Crystal record: Rb2SnBrCl3I2 (Fmm2)

Rb2SnBrCl3I2 was built from Cs2SnBr4I2 (Immm; itself a constructed crystal) by replacing 75% of the Br by Cl in an ordered pattern, then replacing Cs by Rb.

How was it computed?
HSE06: hybrid DFT (our DFT code), gave the structure
G0W0@HSE06: many-body GW (VASP), at the HSE06 geometry
r2SCAN: meta-GGA DFT (our DFT code), relaxed for itself

Computing times, on virtual CPUs of a shared AMD EPYC server
Method | k-points | One run
HSE06 (our DFT code) | 3×3×3 | 85 s on 2 CPUs
r2SCAN (our DFT code) | 4×4×4 | 96 s on 1 CPU
LAK (VASP) | 4×4×4 | not given
DSH (VASP) | 2×2×2 | not given
G0W0@HSE06 (VASP) | 2×2×2 | not given
evGW0@r2SCAN (VASP) | 2×2×2 | not given
One run is the wall time to compute the 9-atom cell from scratch, at fixed geometry with those k-points, plus any analysis of its bands, orbitals and charges, which differs between methods. One run of DSH (VASP) leaves out the run for its permittivity. Semilocal runs correct the energies, forces and stresses of HSE06 (our DFT code) for a coarse k-mesh, and a single run's time leaves them out.

A machine-learned potential finds that this structure, once disturbed, distorts and gains at least 9 meV per atom. The G0W0@HSE06 gap is rough, as its basis and k-mesh aren't fully converged. Spin-orbit coupling is left out of the properties listed below, though the crystal holds I. The formation energy's elemental references include the Br2 molecule and the I2 molecule.

Where are the atoms?
The crystal is orthorhombic, Fmm2 (No. 42), with a = 10.921 Å, b = 10.963 Å, c = 11.159 Å. Its sites are Br 4a (0, 0, 0.7327); Cl 4a (0, 0, 0.2768), 8d (0.2251, 0, 0.4963); Sn 4a (0, 0, 0.4973); I 8c (0, 0.2577, 0.4994); Rb 8b (1/4, 1/4, 0.2509). Sn has 1 Br at 2.63, 3 Cl at 2.46 and 2 I at 2.83 Å.

What does the calculation predict?
Property | HSE06 | G0W0@HSE06 | r2SCAN
Band gap (eV) | 2.29 | 3.82 | 1.47
Formation energy (eV/atom) | −1.362 | n/a | −1.503
Volume per atom (Å³) | 37.11 | n/a | 35.77
Harmonic-mean electron mass (m_e) | n/a | n/a | 0.395

In HSE06 the gap is direct. The self-consistent evGW0@r2SCAN in the program VASP gives a band gap of 3.91 eV.

What is known of its stability?
At 0 K, HSE06 finds it unstable, with imaginary vibration at the zone centre (down to 33i cm⁻¹).